Relaxed structures from a DFT study of Ta substituting for Si at the Σ11 (113)[1-10] symmetric tilt grain boundary in fluorite CoSi2

They can include metastable forms and reference structures, such as a clean host or a free molecule. Learned potentials proposed many of the starting structures, and made any amorphous part.

A bicrystal and its third vector (Co60Si119Ta), relaxed in r2SCAN:
180
Lattice="9.3966 6.233 0.0051 -5.638 6.233 0.0047 0.0006 0.0189 24.2083" pbc="T T T"
Si -1.751 3.027 0.033
Si 1.755 2.997 0.038
Si 3.636 9.229 0.04
Si 0.127 9.261 0.041
Si -3.771 4.724 1.102
Si 3.747 4.723 1.105
Si 0.015 4.786 1.129
Si 1.893 11.017 1.139
Si -1.887 6.445 1.389
Si 5.63 6.444 1.387
Si 0.01 0.155 1.484
Si 1.891 6.388 1.494
Co -1.87 4.112 2.026
Co 5.647 4.11 2.032
Co 1.872 4.048 2.054
Co 3.751 10.281 2.055
Si 1.883 1.77 2.295
Si 0 8.034 2.294
Si 3.764 8.003 2.296
Si 7.516 8.034 2.289
Si -0.01 3.492 3.284
Si 3.771 3.49 3.276
Si 1.87 9.725 3.296
Si 5.65 9.722 3.276
Co -0.003 1.215 3.479
Co -1.873 7.443 3.46
Co 1.878 7.447 3.489
Co 5.644 7.443 3.457
Si -1.879 5.203 4.049
Si 1.877 5.194 4.05
Si 3.757 11.429 4.049
Si 5.64 5.201 4.056
Si -3.751 6.878 4.729
Si 3.767 6.881 4.729
Si -0.002 6.892 4.751
Si 7.514 6.892 4.75
Co -3.758 4.627 5.243
Co -0.003 4.635 5.254
Co 3.76 4.628 5.252
Co 1.881 10.869 5.265
Si -0.008 2.33 5.55
Si -1.875 8.557 5.554
Si 1.875 8.563 5.561
Si 5.642 8.556 5.552
Si -1.881 4.059 6.436
Si 1.879 4.053 6.43
Si 5.639 4.06 6.441
Si 3.761 10.286 6.435
Co 1.877 1.744 6.726
Co 3.758 7.978 6.735
Co 0 7.995 6.772
Co 7.515 7.995 6.773
Si -3.771 5.736 7.238
Si 0.003 5.739 7.245
Si 3.75 5.737 7.246
Si 7.527 5.739 7.251
Si 0.005 1.192 7.952
Si -1.887 7.421 7.952
Si 1.884 7.427 7.965
Si 5.632 7.425 7.965
Co -1.888 5.186 8.493
Co 1.875 5.179 8.504
Co 5.641 5.187 8.501
Co 3.76 11.409 8.513
Si -1.885 2.9 8.738
Si 1.883 2.86 8.671
Si -0.003 9.13 8.745
Si 3.763 9.091 8.683
Si -3.681 4.602 9.695
Si -0.075 4.631 9.673
Si 3.834 4.604 9.677
Si 1.808 10.86 9.69
Co 0.036 2.349 9.996
Co -1.909 8.512 10.004
Co 5.61 8.529 10.02
Co 1.906 8.579 10.016
Si -0.018 0.068 10.48
Si 1.859 6.299 10.487
Si -1.879 6.151 10.592
Si 5.654 6.173 10.586
Co 1.881 4.02 10.766
Co 3.758 10.249 10.78
Si 1.88 1.563 10.968
Si 3.758 7.797 10.98
Si 0 7.945 10.963
Si 7.529 7.962 10.955
Co -3.829 5.595 12.044
Co 3.714 5.588 12.007
Co 0.055 5.654 11.984
Co 7.614 5.675 12.003
Si 3.678 3.174 12.06
Si 0.117 3.263 12.129
Si 2.007 9.506 12.143
Si 5.509 9.464 12.129
Si 1.859 1.447 13.236
Si 0.011 7.761 13.204
Si 7.542 7.794 13.19
Si 3.753 7.671 13.255
Si -1.877 6.013 13.455
Si 5.731 6.08 13.452
Si 1.805 6.136 13.572
Si 3.746 12.334 13.587
Co -1.887 8.313 14.147
Co 5.643 8.397 14.127
Co 0.004 2.205 14.152
Co 1.89 8.449 14.152
Ta 3.756 4.488 14.32
Si -3.757 4.464 14.382
Si -0.03 4.477 14.421
Si 1.907 10.713 14.427
Si -1.89 2.776 15.383
Si 1.877 2.775 15.397
Si 0.004 9.009 15.392
Si 3.778 9.003 15.392
Co -1.903 5.055 15.57
Co 1.831 5.077 15.617
Co 5.678 5.08 15.583
Co 3.783 11.289 15.597
Si 0.004 1.079 16.158
Si -1.881 7.294 16.19
Si 1.869 7.327 16.18
Si 5.652 7.32 16.175
Si -3.755 5.619 16.874
Si -0.037 5.641 16.863
Si 3.76 5.631 16.852
Si 7.543 5.638 16.862
Co 1.88 1.649 17.377
Co -0.011 7.903 17.383
Co 3.761 7.884 17.378
Co 7.53 7.892 17.373
Si -1.883 3.955 17.666
Si 1.869 3.956 17.683
Si 5.651 3.97 17.676
Si 3.77 10.182 17.674
Si 0.005 2.231 18.556
Si -1.886 8.462 18.571
Si 1.88 8.463 18.562
Si 5.643 8.457 18.563
Co -3.754 4.52 18.892
Co -0.009 4.537 18.861
Co 3.761 4.527 18.878
Co 1.893 10.77 18.867
Si -3.764 6.778 19.379
Si 0.013 6.782 19.374
Si 3.754 6.781 19.374
Si 7.529 6.781 19.368
Si -1.877 5.096 20.084
Si 1.874 5.092 20.078
Si 5.649 5.091 20.08
Si 3.763 11.326 20.084
Co 0.001 1.105 20.627
Co -1.875 7.333 20.632
Co 1.885 7.339 20.636
Co 5.643 7.326 20.625
Si -0.008 3.422 20.802
Si 1.878 9.655 20.809
Si 3.767 3.391 20.862
Si 5.648 9.616 20.868
Si 1.95 1.662 21.798
Si -0.076 7.918 21.822
Si 3.833 7.894 21.803
Si 7.442 7.915 21.819
Co 1.852 3.945 22.123
Co -1.852 3.996 22.137
Co 5.667 3.998 22.136
Co 3.732 10.176 22.127
Si -5.611 6.223 22.607
Si 1.906 6.223 22.611
Si -1.888 6.365 22.734
Si 5.631 6.365 22.73
Co -0.001 2.264 22.896
Co 1.879 8.498 22.903
Si -3.763 4.563 23.079
Si 3.755 4.563 23.081
Si 0.003 4.731 23.073
Si 1.881 10.965 23.083
Co -3.83 6.866 24.138
Co 3.688 6.865 24.133
Co 0.063 6.926 24.186
Co 7.578 6.925 24.184

A bicrystal and its third vector (Co30Si59Ta), relaxed in r2SCAN:
90
Lattice="7.5173 0 -0.0006 1.8793 6.233 0.0098 -0.002 0.0386 24.2523" pbc="T T T"
Si 1.757 3.001 0.047
Si 5.764 3.031 0.045
Si 3.744 4.726 1.114
Si 7.529 4.788 1.143
Si 3.75 0.214 1.393
Si 7.527 0.158 1.497
Co 5.645 4.113 2.04
Co 1.87 4.051 2.063
Si 1.881 1.773 2.303
Si 5.635 1.803 2.298
Si 3.769 3.491 3.284
Si 7.506 3.493 3.298
Co 3.762 1.212 3.464
Co 7.513 1.217 3.491
Si 1.875 5.197 4.058
Si 5.637 5.203 4.065
Si 1.885 0.648 4.735
Si 5.633 0.661 4.757
Co 3.757 4.629 5.258
Co 7.515 4.637 5.267
Si 3.761 2.324 5.56
Si 7.51 2.331 5.565
Si 1.878 4.053 6.441
Si 5.637 4.058 6.447
Co 1.876 1.744 6.741
Co 5.636 1.761 6.781
Si 3.747 5.736 7.253
Si 7.524 5.738 7.258
Si 3.751 1.19 7.965
Si 7.52 1.196 7.973
Co 1.877 5.178 8.52
Co 5.635 5.186 8.504
Si 1.881 2.86 8.686
Si 5.634 2.901 8.751
Si 3.834 4.608 9.691
Si 7.442 4.638 9.694
Co 3.727 2.292 10.018
Co 7.55 2.356 10.021
Si 7.503 0.076 10.489
Si 5.643 6.175 10.585
Co 1.879 4.019 10.78
Si 1.878 1.576 11.007
Si 5.644 1.726 10.966
Co 3.701 5.589 12.014
Co 7.596 5.68 11.98
Si 3.668 3.191 12.085
Si 7.635 3.288 12.157
Si 5.657 1.566 13.211
Si 1.864 1.415 13.285
Si 5.73 6.057 13.44
Si 9.316 6.145 13.589
Co 3.761 2.111 14.164
Co 7.519 2.221 14.175
Ta 3.757 4.511 14.355
Si 7.516 4.473 14.479
Si 1.882 2.789 15.423
Si 5.638 2.798 15.425
Co 5.666 5.099 15.628
Co 1.842 5.103 15.652
Si 3.768 1.103 16.231
Si 7.503 1.124 16.216
Si 3.756 5.665 16.9
Si 7.512 5.688 16.937
Co 1.876 1.692 17.42
Co 5.637 1.718 17.43
Si 1.867 3.993 17.726
Si 5.647 4.008 17.724
Si 3.75 2.272 18.612
Si 7.521 2.274 18.614
Co 3.758 4.57 18.929
Co 7.516 4.58 18.928
Si 1.868 0.593 19.422
Si 5.646 0.593 19.421
Si 1.877 5.136 20.135
Si 5.637 5.139 20.138
Co 3.756 1.141 20.674
Co 7.517 1.148 20.686
Si 3.761 3.432 20.913
Si 7.506 3.464 20.863
Si 1.946 1.705 21.851
Si 5.557 1.726 21.865
Co 1.847 3.987 22.178
Co 5.658 4.041 22.192
Si 1.899 6.267 22.665
Si 3.745 0.175 22.778
Co 7.51 2.309 22.952
Si 3.749 4.606 23.135
Si 7.513 4.774 23.13
Co 1.802 0.676 24.184
Co 5.694 0.735 24.233
